Relaxed structures: P3221 SiO2(10-10) on F-43m BeTe(110)

4 cells of SiO2(10-10) on 5 of BeTe(110), with [0001] along [001]; the film is strained by +4.9% and +2.4% in the plane and −1.7% along its normal. The learned potential PET-MAD placed the film on the substrate, for up to three pairs of terminations. DFT then relaxed up to 6 Å on each side of the interface, with the rest of the substrate held and the rest of the film rigid, and the same atoms of each slab alone.

The interface (50 Be, 120 O, 60 Si and 50 Te atoms), relaxed in r2SCAN+rVV10:
280
Lattice="0 5.6448 0 -19.9575 0 0 0 0 53.76" pbc="T T F"
Te -19.952 1.301 6.99
Te -15.961 1.301 6.99
Te -11.969 1.301 6.99
Te -7.978 1.301 6.99
Te -3.986 1.301 6.99
Be -17.957 2.413 7.631
Be -13.965 2.413 7.631
Be -9.974 2.413 7.631
Be -5.982 2.413 7.631
Be -1.99 2.413 7.631
Be -19.955 0.013 9.072
Be -15.964 0.013 9.072
Be -11.972 0.013 9.072
Be -7.981 0.013 9.072
Be -3.989 0.013 9.072
Te -17.959 4.237 9.154
Te -13.968 4.237 9.154
Te -9.976 4.237 9.154
Te -5.985 4.237 9.154
Te -1.993 4.237 9.154
Te -19.956 1.399 11.119
Te -15.964 1.399 11.119
Te -11.973 1.399 11.119
Te -7.981 1.399 11.119
Te -3.99 1.399 11.119
Be -17.96 2.812 11.145
Be -13.968 2.812 11.145
Be -9.977 2.812 11.145
Be -5.985 2.812 11.145
Be -1.994 2.812 11.145
Be -15.966 0 13.115
Be -11.975 0 13.115
Be -7.983 0 13.115
Be -3.991 0 13.115
Be 0 0 13.115
Te -17.962 4.234 13.115
Te -13.97 4.234 13.115
Te -9.979 4.234 13.115
Te -5.987 4.234 13.115
Te -1.996 4.234 13.115
Te -15.966 1.411 15.111
Te -11.975 1.411 15.111
Te -7.983 1.411 15.111
Te -3.991 1.411 15.111
Te 0 1.411 15.111
Be -17.962 2.822 15.111
Be -13.97 2.822 15.111
Be -9.979 2.822 15.111
Be -5.987 2.822 15.111
Be -1.996 2.822 15.111
Be -15.966 0 17.107
Be -11.975 0 17.107
Be -7.983 0 17.107
Be -3.991 0 17.107
Be 0 0 17.107
Te -17.962 4.234 17.107
Te -13.97 4.234 17.107
Te -9.979 4.234 17.107
Te -5.987 4.234 17.107
Te -1.996 4.234 17.107
Te -15.966 1.411 19.103
Te -11.975 1.411 19.103
Te -7.983 1.411 19.103
Te -3.991 1.411 19.103
Te 0 1.411 19.103
Be -17.962 2.822 19.103
Be -13.97 2.822 19.103
Be -9.979 2.822 19.103
Be -5.987 2.822 19.103
Be -1.996 2.822 19.103
Te -1.986 4.269 20.978
Be -3.993 5.601 21.001
Be -15.991 0.031 21.144
Be -11.981 0.006 21.141
Te -17.964 4.238 21.121
Te -5.99 4.224 21.102
Be -19.937 5.644 21.066
Be -7.981 5.632 21.093
Te -13.988 4.23 21.17
Te -9.972 4.215 21.159
Te -3.946 1.428 22.909
Be -1.962 2.833 22.875
Te -0.048 1.43 22.997
Be -5.924 2.736 23.038
Te -7.897 1.365 23.098
Te -16.078 1.429 23.164
Te -11.964 1.414 23.153
Be -14.035 2.772 23.194
Be -9.906 2.759 23.173
Be -18.09 2.86 23.16
Be -3.866 5.322 24.412
Te -2.014 4.104 24.84
Be -0.514 0.269 25.109
Te -5.696 4.077 25.146
Te -14.072 4.331 25.142
Te -9.716 4.319 25.141
Be -7.548 0.143 25.236
Te -18.358 4.357 25.162
Be -16.218 0.105 25.297
Be -11.855 0.087 25.253
O -7.011 1.01 26.298
O -1.041 1.007 26.287
O -11.656 0.914 26.443
O -16.235 0.932 26.504
O -3.295 2.29 27.191
Si -4.478 3.355 27.403
Si -1.758 1.743 27.486
Si -19.232 3.471 27.455
Si -14.415 3.503 27.516
Si -9.569 3.523 27.544
Si -7.032 1.659 27.739
O -18.341 2.159 27.686
Si -16.783 1.698 27.767
Si -11.98 1.67 27.784
O -13.502 2.223 27.794
O -8.441 2.442 27.847
O -0.803 3.048 27.817
O -15.919 3.082 27.909
O -5.769 2.641 28.036
O -10.999 2.95 27.969
O -4.011 4.646 28.26
O -18.852 4.771 28.331
O -13.952 4.798 28.35
O -9.164 4.841 28.377
O -2.025 0.744 28.767
O -7.001 0.597 28.954
O -16.809 0.738 29.086
O -11.902 0.703 29.083
Si -3.056 5.319 29.432
Si -17.95 5.327 29.561
Si -13.024 5.293 29.582
Si -8.122 5.254 29.554
O -2.261 4.087 30.135
O -17.221 4.03 30.174
O -12.264 4.008 30.175
O -7.319 3.99 30.153
O -3.993 0.416 30.547
O -18.967 0.375 30.614
O -14.009 0.345 30.651
O -9.027 0.343 30.66
O -15.236 2.638 31.271
O -10.246 2.641 31.268
O -5.269 2.639 31.277
O -0.287 2.629 31.26
Si -16.667 3.354 31.519
Si -11.681 3.352 31.519
Si -6.702 3.358 31.507
Si -1.714 3.375 31.487
Si -19.159 1.512 31.751
Si -14.169 1.512 31.751
Si -9.18 1.512 31.751
Si -4.19 1.512 31.751
O -17.727 2.233 31.987
O -12.738 2.233 31.987
O -7.749 2.233 31.987
O -2.759 2.233 31.987
O -16.547 4.572 32.577
O -11.558 4.572 32.577
O -6.568 4.572 32.577
O -1.579 4.572 32.577
O -19.668 0.813 33.117
O -14.679 0.813 33.117
O -9.689 0.813 33.117
O -4.7 0.813 33.117
Si -15.607 5.259 33.698
Si -10.617 5.259 33.698
Si -5.628 5.259 33.698
Si -0.639 5.259 33.698
O -19.674 4.057 34.283
O -14.685 4.057 34.283
O -9.695 4.057 34.283
O -4.706 4.057 34.283
O -16.544 0.306 34.819
O -11.555 0.306 34.819
O -6.566 0.306 34.819
O -1.576 0.306 34.819
O -17.728 2.64 35.416
O -12.739 2.64 35.416
O -7.75 2.64 35.416
O -2.76 2.64 35.416
Si -19.16 3.362 35.65
Si -14.171 3.362 35.65
Si -9.181 3.362 35.65
Si -4.192 3.362 35.65
Si -16.664 1.512 35.899
Si -11.674 1.512 35.899
Si -6.685 1.512 35.899
Si -1.696 1.512 35.899
O -15.233 2.233 36.135
O -10.243 2.233 36.135
O -5.254 2.233 36.135
O -0.265 2.233 36.135
O -19.042 4.572 36.725
O -14.053 4.572 36.725
O -9.063 4.572 36.725
O -4.074 4.572 36.725
O -17.174 0.813 37.265
O -12.184 0.813 37.265
O -7.195 0.813 37.265
O -2.205 0.813 37.265
Si -18.102 5.259 37.846
Si -13.112 5.259 37.846
Si -8.123 5.259 37.846
Si -3.134 5.259 37.846
O -17.179 4.057 38.431
O -12.19 4.057 38.431
O -7.2 4.057 38.431
O -2.211 4.057 38.431
O -19.039 0.306 38.967
O -14.05 0.306 38.967
O -9.06 0.306 38.967
O -4.071 0.306 38.967
O -15.234 2.64 39.564
O -10.244 2.64 39.564
O -5.255 2.64 39.564
O -0.266 2.64 39.564
Si -16.666 3.362 39.798
Si -11.676 3.362 39.798
Si -6.687 3.362 39.798
Si -1.697 3.362 39.798
Si -19.159 1.512 40.047
Si -14.169 1.512 40.047
Si -9.18 1.512 40.047
Si -4.19 1.512 40.047
O -17.727 2.233 40.283
O -12.738 2.233 40.283
O -7.749 2.233 40.283
O -2.759 2.233 40.283
O -16.547 4.572 40.873
O -11.558 4.572 40.873
O -6.568 4.572 40.873
O -1.579 4.572 40.873
O -19.673 0.807 41.41
O -14.684 0.807 41.41
O -9.694 0.807 41.41
O -4.705 0.807 41.41
Si -15.591 5.243 41.991
Si -10.602 5.243 41.991
Si -5.612 5.243 41.991
Si -0.623 5.243 41.991
O -19.647 4.056 42.573
O -14.657 4.056 42.573
O -9.668 4.056 42.573
O -4.678 4.056 42.573
O -16.514 0.236 43.155
O -11.525 0.236 43.155
O -6.536 0.236 43.155
O -1.546 0.236 43.155
O -17.771 2.532 43.615
O -12.781 2.532 43.615
O -7.792 2.532 43.615
O -2.803 2.532 43.615
Si -19.161 3.3 43.915
Si -14.171 3.3 43.915
Si -9.182 3.3 43.915
Si -4.193 3.3 43.915
Si -16.687 1.481 44.189
Si -11.697 1.481 44.189
Si -6.708 1.481 44.189
Si -1.719 1.481 44.189
O -15.282 2.239 44.404
O -10.292 2.239 44.404
O -5.303 2.239 44.404
O -0.314 2.239 44.404
O -18.883 4.468 45.019
O -13.893 4.468 45.019
O -8.904 4.468 45.019
O -3.915 4.468 45.019
O -17.235 0.789 45.553
O -12.246 0.789 45.553
O -7.256 0.789 45.553
O -2.267 0.789 45.553
Si -17.592 4.9 45.884
Si -12.602 4.9 45.884
Si -7.613 4.9 45.884
Si -2.624 4.9 45.884
O -16.801 3.971 46.775
O -11.812 3.971 46.775
O -6.822 3.971 46.775
O -1.833 3.971 46.775

The strained slab of P3221 SiO2(10-10) alone (120 O and 60 Si atoms), relaxed in r2SCAN+rVV10:
180
Lattice="0 5.6448 0 -19.9575 0 0 0 0 33.6" pbc="T T F"
O -16.29 0.277 6.731
O -11.345 0.273 6.722
O -6.314 0.276 6.731
O -1.363 0.274 6.723
O -18.095 2.38 7.254
O -13.11 2.396 7.255
O -8.116 2.381 7.254
O -3.13 2.395 7.255
Si -11.79 1.398 7.649
Si -1.81 1.398 7.649
Si -16.765 1.395 7.652
Si -6.787 1.395 7.652
Si -19.243 3.222 7.883
Si -14.26 3.236 7.88
Si -9.265 3.221 7.883
Si -4.281 3.235 7.88
O -15.689 2.649 8.016
O -10.696 2.639 8.009
O -5.709 2.647 8.016
O -0.717 2.639 8.01
O -18.982 4.586 8.621
O -13.996 4.596 8.625
O -9.004 4.586 8.622
O -4.017 4.595 8.624
O -17.218 0.909 9.184
O -12.229 0.915 9.186
O -7.24 0.909 9.184
O -2.251 0.915 9.186
Si -18.053 5.32 9.763
Si -13.062 5.324 9.764
Si -8.075 5.32 9.763
Si -3.083 5.323 9.764
O -17.173 4.097 10.359
O -12.182 4.099 10.358
O -7.194 4.097 10.359
O -2.203 4.099 10.358
O -19.047 0.312 10.877
O -14.057 0.311 10.879
O -9.068 0.312 10.877
O -4.078 0.311 10.879
O -15.239 2.639 11.469
O -10.25 2.639 11.469
O -5.261 2.639 11.469
O -0.271 2.639 11.469
Si -16.669 3.369 11.711
Si -11.68 3.37 11.71
Si -6.691 3.369 11.711
Si -1.702 3.37 11.71
Si -19.16 1.514 11.964
Si -14.171 1.514 11.964
Si -9.182 1.514 11.964
Si -4.192 1.514 11.964
O -17.729 2.235 12.2
O -12.74 2.235 12.2
O -7.751 2.235 12.2
O -2.761 2.235 12.2
O -16.549 4.574 12.79
O -11.56 4.574 12.79
O -6.57 4.574 12.79
O -1.581 4.574 12.79
O -19.67 0.816 13.33
O -14.681 0.816 13.33
O -9.691 0.816 13.33
O -4.702 0.816 13.33
Si -15.609 5.262 13.911
Si -10.619 5.262 13.911
Si -5.63 5.262 13.911
Si -0.641 5.262 13.911
O -19.676 4.059 14.496
O -14.687 4.059 14.496
O -9.697 4.059 14.496
O -4.708 4.059 14.496
O -16.546 0.308 15.032
O -11.557 0.308 15.032
O -6.568 0.308 15.032
O -1.578 0.308 15.032
O -17.73 2.642 15.629
O -12.741 2.642 15.629
O -7.752 2.642 15.629
O -2.762 2.642 15.629
Si -19.162 3.365 15.863
Si -14.173 3.365 15.863
Si -9.183 3.365 15.863
Si -4.194 3.365 15.863
Si -16.666 1.514 16.112
Si -11.676 1.514 16.112
Si -6.687 1.514 16.112
Si -1.698 1.514 16.112
O -15.235 2.235 16.348
O -10.245 2.235 16.348
O -5.256 2.235 16.348
O -0.267 2.235 16.348
O -19.044 4.574 16.938
O -14.054 4.574 16.938
O -9.065 4.574 16.938
O -4.076 4.574 16.938
O -17.175 0.816 17.478
O -12.186 0.816 17.478
O -7.197 0.816 17.478
O -2.207 0.816 17.478
Si -18.104 5.262 18.059
Si -13.114 5.262 18.059
Si -8.125 5.262 18.059
Si -3.135 5.262 18.059
O -17.181 4.059 18.644
O -12.192 4.059 18.644
O -7.202 4.059 18.644
O -2.213 4.059 18.644
O -19.041 0.308 19.18
O -14.052 0.308 19.18
O -9.062 0.308 19.18
O -4.073 0.308 19.18
O -15.236 2.642 19.777
O -10.246 2.642 19.777
O -5.257 2.642 19.777
O -0.268 2.642 19.777
Si -16.667 3.365 20.011
Si -11.678 3.365 20.011
Si -6.689 3.365 20.011
Si -1.699 3.365 20.011
Si -19.16 1.514 20.26
Si -14.171 1.514 20.26
Si -9.182 1.514 20.26
Si -4.192 1.514 20.26
O -17.729 2.235 20.496
O -12.74 2.235 20.496
O -7.751 2.235 20.496
O -2.761 2.235 20.496
O -16.549 4.574 21.086
O -11.56 4.574 21.086
O -6.57 4.574 21.086
O -1.581 4.574 21.086
O -19.675 0.809 21.622
O -14.685 0.809 21.622
O -9.696 0.809 21.622
O -4.707 0.809 21.622
Si -15.593 5.245 22.204
Si -10.604 5.245 22.204
Si -5.614 5.245 22.204
Si -0.625 5.245 22.204
O -19.648 4.059 22.785
O -14.659 4.059 22.785
O -9.67 4.059 22.785
O -4.68 4.059 22.785
O -16.516 0.238 23.368
O -11.527 0.238 23.368
O -6.538 0.238 23.368
O -1.548 0.238 23.368
O -17.773 2.534 23.828
O -12.783 2.534 23.828
O -7.794 2.534 23.828
O -2.804 2.534 23.828
Si -19.163 3.303 24.128
Si -14.173 3.303 24.128
Si -9.184 3.303 24.128
Si -4.194 3.303 24.128
Si -16.689 1.484 24.402
Si -11.699 1.484 24.402
Si -6.71 1.484 24.402
Si -1.721 1.484 24.402
O -15.284 2.241 24.617
O -10.294 2.241 24.617
O -5.305 2.241 24.617
O -0.316 2.241 24.617
O -18.885 4.47 25.232
O -13.895 4.47 25.232
O -8.906 4.47 25.232
O -3.917 4.47 25.232
O -17.237 0.792 25.766
O -12.248 0.792 25.766
O -7.258 0.792 25.766
O -2.269 0.792 25.766
Si -17.594 4.902 26.097
Si -12.604 4.902 26.097
Si -7.615 4.902 26.097
Si -2.626 4.902 26.097
O -16.803 3.973 26.988
O -11.814 3.973 26.988
O -6.824 3.973 26.988
O -1.835 3.973 26.988

The interface (50 Be, 120 O, 60 Si and 50 Te atoms), relaxed in r2SCAN+rVV10:
280
Lattice="0 5.6448 0 -19.9575 0 0 0 0 53.76" pbc="T T F"
Te -19.952 1.301 6.98
Te -15.961 1.301 6.98
Te -11.969 1.301 6.98
Te -7.978 1.301 6.98
Te -3.986 1.301 6.98
Be -17.957 2.413 7.621
Be -13.965 2.413 7.621
Be -9.974 2.413 7.621
Be -5.982 2.413 7.621
Be -1.99 2.413 7.621
Be -19.955 0.013 9.061
Be -15.964 0.013 9.061
Be -11.972 0.013 9.061
Be -7.981 0.013 9.061
Be -3.989 0.013 9.061
Te -17.959 4.237 9.144
Te -13.968 4.237 9.144
Te -9.976 4.237 9.144
Te -5.985 4.237 9.144
Te -1.993 4.237 9.144
Te -19.956 1.399 11.108
Te -15.964 1.399 11.108
Te -11.973 1.399 11.108
Te -7.981 1.399 11.108
Te -3.99 1.399 11.108
Be -17.96 2.812 11.134
Be -13.968 2.812 11.134
Be -9.977 2.812 11.134
Be -5.985 2.812 11.134
Be -1.994 2.812 11.134
Be -15.966 0 13.104
Be -11.975 0 13.104
Be -7.983 0 13.104
Be -3.991 0 13.104
Be 0 0 13.104
Te -17.962 4.234 13.104
Te -13.97 4.234 13.104
Te -9.979 4.234 13.104
Te -5.987 4.234 13.104
Te -1.996 4.234 13.104
Te -15.966 1.411 15.1
Te -11.975 1.411 15.1
Te -7.983 1.411 15.1
Te -3.991 1.411 15.1
Te 0 1.411 15.1
Be -17.962 2.822 15.1
Be -13.97 2.822 15.1
Be -9.979 2.822 15.1
Be -5.987 2.822 15.1
Be -1.996 2.822 15.1
Be -15.966 0 17.096
Be -11.975 0 17.096
Be -7.983 0 17.096
Be -3.991 0 17.096
Be 0 0 17.096
Te -17.962 4.234 17.096
Te -13.97 4.234 17.096
Te -9.979 4.234 17.096
Te -5.987 4.234 17.096
Te -1.996 4.234 17.096
Te -15.966 1.411 19.092
Te -11.975 1.411 19.092
Te -7.983 1.411 19.092
Te -3.991 1.411 19.092
Te 0 1.411 19.092
Be -17.962 2.822 19.092
Be -13.97 2.822 19.092
Be -9.979 2.822 19.092
Be -5.987 2.822 19.092
Be -1.996 2.822 19.092
Te -5.987 4.245 21.04
Te -9.995 4.262 21.02
Be -8.011 5.626 21.021
Be -15.951 0.018 21.108
Be -12 0.016 21.059
Te -17.95 4.219 21.14
Te -13.975 4.243 21.115
Te -1.995 4.201 21.118
Be -19.944 5.635 21.116
Be -3.978 5.609 21.082
Be -5.972 2.736 22.909
Te -11.962 1.463 22.973
Te -8.022 1.472 22.953
Be -10.05 2.93 23.031
Te -4.025 1.326 23.13
Te -19.946 1.374 23.134
Te -15.885 1.411 23.105
Be -2.006 2.787 23.127
Be -17.901 2.814 23.183
Be -13.887 2.899 23.19
Be -8.118 5.338 24.451
Te -6.211 4.053 24.927
Te -9.989 4.268 25.031
Be -11.732 0.373 25.138
Te -2.24 4.139 25.156
Be -0.414 0.241 25.304
Be -15.989 0.258 25.299
Be -4.775 0.374 25.309
Te -17.903 4.176 25.259
Te -13.671 4.25 25.307
O -11.612 1.487 26.15
O -5.328 1.269 26.348
O -0.6 1.284 26.342
O -16 1.369 26.288
Si -6.339 2.357 26.916
Si -1.517 2.443 26.928
Si -12.302 2.674 26.948
Si -16.835 2.547 26.953
O -7.669 1.674 27.572
O -2.745 1.774 27.773
O -0.75 3.522 27.841
O -15.951 3.623 27.773
O -11.279 3.627 27.804
O -5.741 3.425 27.945
O -17.924 1.876 27.95
O -13.289 1.979 28.035
O -9.231 5.313 28.488
O -4.201 5.376 28.699
O -14.099 5.228 28.766
O -19.099 5.316 28.788
Si -8.087 0.75 28.881
Si -10.621 4.572 28.942
Si -3.017 0.78 29.032
Si -17.98 0.776 29.136
Si -13.098 0.798 29.128
Si -15.503 4.491 29.051
Si -5.52 4.534 29.098
Si -0.494 4.505 29.088
O -11.622 0.155 29.265
O -6.755 5.554 29.282
O -16.586 0.001 29.384
O -1.687 5.565 29.356
O -8.539 1.688 30.134
O -10.332 3.625 30.236
O -3.461 1.684 30.295
O -15.314 3.447 30.265
O -0.34 3.513 30.343
O -5.338 3.646 30.423
O -13.394 1.523 30.531
O -18.359 1.59 30.47
Si -9.31 2.737 31.137
Si -19.219 2.716 31.231
Si -14.245 2.707 31.218
Si -4.268 2.74 31.217
O -18.205 3.837 31.798
O -13.239 3.838 31.795
O -8.255 3.788 31.804
O -3.207 3.804 31.805
O -15.089 1.931 32.334
O -10.1 1.931 32.334
O -5.111 1.931 32.334
O -0.121 1.931 32.334
O -16.273 5.243 32.931
O -11.284 5.243 32.931
O -6.295 5.243 32.931
O -1.305 5.243 32.931
Si -17.705 4.52 33.165
Si -12.716 4.52 33.165
Si -7.726 4.52 33.165
Si -2.737 4.52 33.165
Si -15.209 0.726 33.414
Si -10.219 0.726 33.414
Si -5.23 0.726 33.414
Si -0.241 0.726 33.414
O -18.767 0.005 33.65
O -13.778 0.005 33.65
O -8.788 0.005 33.65
O -3.799 0.005 33.65
O -17.587 3.311 34.24
O -12.598 3.311 34.24
O -7.608 3.311 34.24
O -2.619 3.311 34.24
O -15.719 1.424 34.78
O -10.729 1.424 34.78
O -5.74 1.424 34.78
O -0.75 1.424 34.78
Si -16.647 2.623 35.361
Si -11.657 2.623 35.361
Si -6.668 2.623 35.361
Si -1.679 2.623 35.361
O -15.724 3.825 35.947
O -10.735 3.825 35.947
O -5.745 3.825 35.947
O -0.756 3.825 35.947
O -17.584 1.931 36.482
O -12.595 1.931 36.482
O -7.606 1.931 36.482
O -2.616 1.931 36.482
O -18.768 5.243 37.079
O -13.779 5.243 37.079
O -8.789 5.243 37.079
O -3.8 5.243 37.079
Si -15.21 4.52 37.313
Si -10.221 4.52 37.313
Si -5.232 4.52 37.313
Si -0.242 4.52 37.313
Si -17.703 0.726 37.562
Si -12.714 0.726 37.562
Si -7.725 0.726 37.562
Si -2.735 0.726 37.562
O -16.272 0.005 37.798
O -11.283 0.005 37.798
O -6.294 0.005 37.798
O -1.304 0.005 37.798
O -15.092 3.311 38.388
O -10.103 3.311 38.388
O -5.113 3.311 38.388
O -0.124 3.311 38.388
O -18.213 1.424 38.928
O -13.224 1.424 38.928
O -8.234 1.424 38.928
O -3.245 1.424 38.928
Si -19.141 2.623 39.509
Si -14.152 2.623 39.509
Si -9.163 2.623 39.509
Si -4.173 2.623 39.509
O -18.219 3.825 40.094
O -13.23 3.825 40.094
O -8.24 3.825 40.094
O -3.251 3.825 40.094
O -15.089 1.931 40.63
O -10.1 1.931 40.63
O -5.111 1.931 40.63
O -0.121 1.931 40.63
O -16.273 5.243 41.227
O -11.284 5.243 41.227
O -6.295 5.243 41.227
O -1.305 5.243 41.227
Si -17.705 4.52 41.461
Si -12.716 4.52 41.461
Si -7.726 4.52 41.461
Si -2.737 4.52 41.461
Si -15.21 0.731 41.708
Si -10.221 0.731 41.708
Si -5.232 0.731 41.708
Si -0.242 0.731 41.708
O -18.772 5.644 41.961
O -13.783 5.644 41.961
O -8.793 5.644 41.961
O -3.804 5.644 41.961
O -17.587 3.321 42.551
O -12.598 3.321 42.551
O -7.608 3.321 42.551
O -2.619 3.321 42.551
O -15.709 1.46 43.062
O -10.719 1.46 43.062
O -5.73 1.46 43.062
O -0.741 1.46 43.062
Si -16.606 2.666 43.662
Si -11.617 2.666 43.662
Si -6.628 2.666 43.662
Si -1.638 2.666 43.662
O -15.78 3.878 44.296
O -10.791 3.878 44.296
O -5.802 3.878 44.296
O -0.812 3.878 44.296
O -17.555 1.918 44.778
O -12.566 1.918 44.778
O -7.577 1.918 44.778
O -2.587 1.918 44.778
O -19.235 5.626 45.422
O -14.246 5.626 45.422
O -9.257 5.626 45.422
O -4.267 5.626 45.422
Si -17.796 0.554 45.525
Si -12.807 0.554 45.525
Si -7.817 0.554 45.525
Si -2.828 0.554 45.525
Si -15.331 4.388 45.818
Si -10.342 4.388 45.818
Si -5.353 4.388 45.818
Si -0.363 4.388 45.818
O -16.649 5.397 46.211
O -11.659 5.397 46.211
O -6.67 5.397 46.211
O -1.68 5.397 46.211
O -19.859 3.307 46.788
O -14.87 3.307 46.788
O -9.88 3.307 46.788
O -4.891 3.307 46.788

The strained slab of P3221 SiO2(10-10) alone (120 O and 60 Si atoms), relaxed in r2SCAN+rVV10:
180
Lattice="0 5.6448 0 -19.9575 0 0 0 0 34.56" pbc="T T F"
O -15.25 1.268 7.511
O -5.293 1.288 7.465
O -10.124 1.212 7.769
O -0.151 1.206 7.762
Si -16.098 2.251 8.285
Si -6.128 2.259 8.268
Si -11.058 2.232 8.38
Si -1.08 2.229 8.376
O -15.774 3.804 8.559
O -10.784 3.807 8.564
O -5.799 3.807 8.56
O -0.802 3.802 8.562
O -17.42 1.842 9.112
O -12.443 1.836 9.104
O -7.437 1.84 9.111
O -2.465 1.836 9.104
O -13.794 5.222 9.72
O -3.82 5.225 9.716
O -18.764 5.205 9.754
O -8.784 5.204 9.754
Si -15.217 4.496 9.919
Si -10.221 4.507 9.922
Si -5.24 4.494 9.92
Si -0.242 4.504 9.92
Si -17.685 0.665 10.205
Si -12.705 0.658 10.203
Si -7.705 0.665 10.204
Si -2.727 0.657 10.202
O -16.279 5.563 10.504
O -11.299 5.559 10.509
O -6.3 5.563 10.507
O -1.323 5.555 10.506
O -15.056 3.239 10.948
O -10.078 3.236 10.947
O -5.075 3.238 10.949
O -0.098 3.235 10.946
O -18.181 1.418 11.547
O -13.196 1.411 11.546
O -8.203 1.421 11.545
O -3.217 1.409 11.546
Si -19.124 2.604 12.112
Si -14.133 2.602 12.114
Si -9.146 2.605 12.112
Si -4.153 2.601 12.114
O -18.225 3.82 12.7
O -13.23 3.816 12.7
O -8.247 3.82 12.7
O -3.25 3.815 12.7
O -15.085 1.927 13.233
O -10.096 1.927 13.233
O -5.107 1.927 13.233
O -0.117 1.927 13.233
O -16.269 5.238 13.83
O -11.28 5.238 13.83
O -6.291 5.238 13.83
O -1.301 5.238 13.83
Si -17.701 4.515 14.065
Si -12.712 4.515 14.065
Si -7.722 4.515 14.065
Si -2.733 4.515 14.065
Si -15.205 0.721 14.313
Si -10.215 0.721 14.313
Si -5.226 0.721 14.313
Si -0.237 0.721 14.313
O -18.763 0 14.55
O -13.774 0 14.55
O -8.784 0 14.55
O -3.795 0 14.55
O -17.583 3.306 15.14
O -12.593 3.306 15.14
O -7.604 3.306 15.14
O -2.615 3.306 15.14
O -15.714 1.42 15.679
O -10.725 1.42 15.679
O -5.736 1.42 15.679
O -0.746 1.42 15.679
Si -16.642 2.618 16.261
Si -11.653 2.618 16.261
Si -6.664 2.618 16.261
Si -1.674 2.618 16.261
O -15.72 3.821 16.846
O -10.731 3.821 16.846
O -5.741 3.821 16.846
O -0.752 3.821 16.846
O -17.58 1.927 17.381
O -12.591 1.927 17.381
O -7.601 1.927 17.381
O -2.612 1.927 17.381
O -18.764 5.238 17.978
O -13.775 5.238 17.978
O -8.785 5.238 17.978
O -3.796 5.238 17.978
Si -15.206 4.515 18.213
Si -10.217 4.515 18.213
Si -5.228 4.515 18.213
Si -0.238 4.515 18.213
Si -17.699 0.721 18.461
Si -12.71 0.721 18.461
Si -7.721 0.721 18.461
Si -2.731 0.721 18.461
O -16.268 0 18.698
O -11.279 0 18.698
O -6.29 0 18.698
O -1.3 0 18.698
O -15.088 3.306 19.288
O -10.099 3.306 19.288
O -5.109 3.306 19.288
O -0.12 3.306 19.288
O -18.209 1.42 19.827
O -13.22 1.42 19.827
O -8.23 1.42 19.827
O -3.241 1.42 19.827
Si -19.137 2.618 20.409
Si -14.148 2.618 20.409
Si -9.159 2.618 20.409
Si -4.169 2.618 20.409
O -18.215 3.821 20.994
O -13.226 3.821 20.994
O -8.236 3.821 20.994
O -3.247 3.821 20.994
O -15.085 1.927 21.529
O -10.096 1.927 21.529
O -5.107 1.927 21.529
O -0.117 1.927 21.529
O -16.269 5.238 22.126
O -11.28 5.238 22.126
O -6.291 5.238 22.126
O -1.301 5.238 22.126
Si -17.701 4.515 22.361
Si -12.712 4.515 22.361
Si -7.722 4.515 22.361
Si -2.733 4.515 22.361
Si -15.206 0.726 22.608
Si -10.217 0.726 22.608
Si -5.228 0.726 22.608
Si -0.238 0.726 22.608
O -18.768 5.639 22.861
O -13.779 5.639 22.861
O -8.789 5.639 22.861
O -3.8 5.639 22.861
O -17.583 3.316 23.45
O -12.594 3.316 23.45
O -7.604 3.316 23.45
O -2.615 3.316 23.45
O -15.705 1.455 23.962
O -10.715 1.455 23.962
O -5.726 1.455 23.962
O -0.736 1.455 23.962
Si -16.602 2.662 24.561
Si -11.613 2.662 24.561
Si -6.623 2.662 24.561
Si -1.634 2.662 24.561
O -15.776 3.873 25.195
O -10.787 3.873 25.195
O -5.798 3.873 25.195
O -0.808 3.873 25.195
O -17.551 1.913 25.677
O -12.562 1.913 25.677
O -7.573 1.913 25.677
O -2.583 1.913 25.677
O -19.231 5.621 26.322
O -14.242 5.621 26.322
O -9.253 5.621 26.322
O -4.263 5.621 26.322
Si -17.792 0.549 26.425
Si -12.803 0.549 26.425
Si -7.813 0.549 26.425
Si -2.824 0.549 26.425
Si -15.327 4.383 26.718
Si -10.338 4.383 26.718
Si -5.349 4.383 26.718
Si -0.359 4.383 26.718
O -16.645 5.392 27.11
O -11.655 5.392 27.11
O -6.666 5.392 27.11
O -1.676 5.392 27.11
O -19.855 3.303 27.688
O -14.866 3.303 27.688
O -9.876 3.303 27.688
O -4.887 3.303 27.688
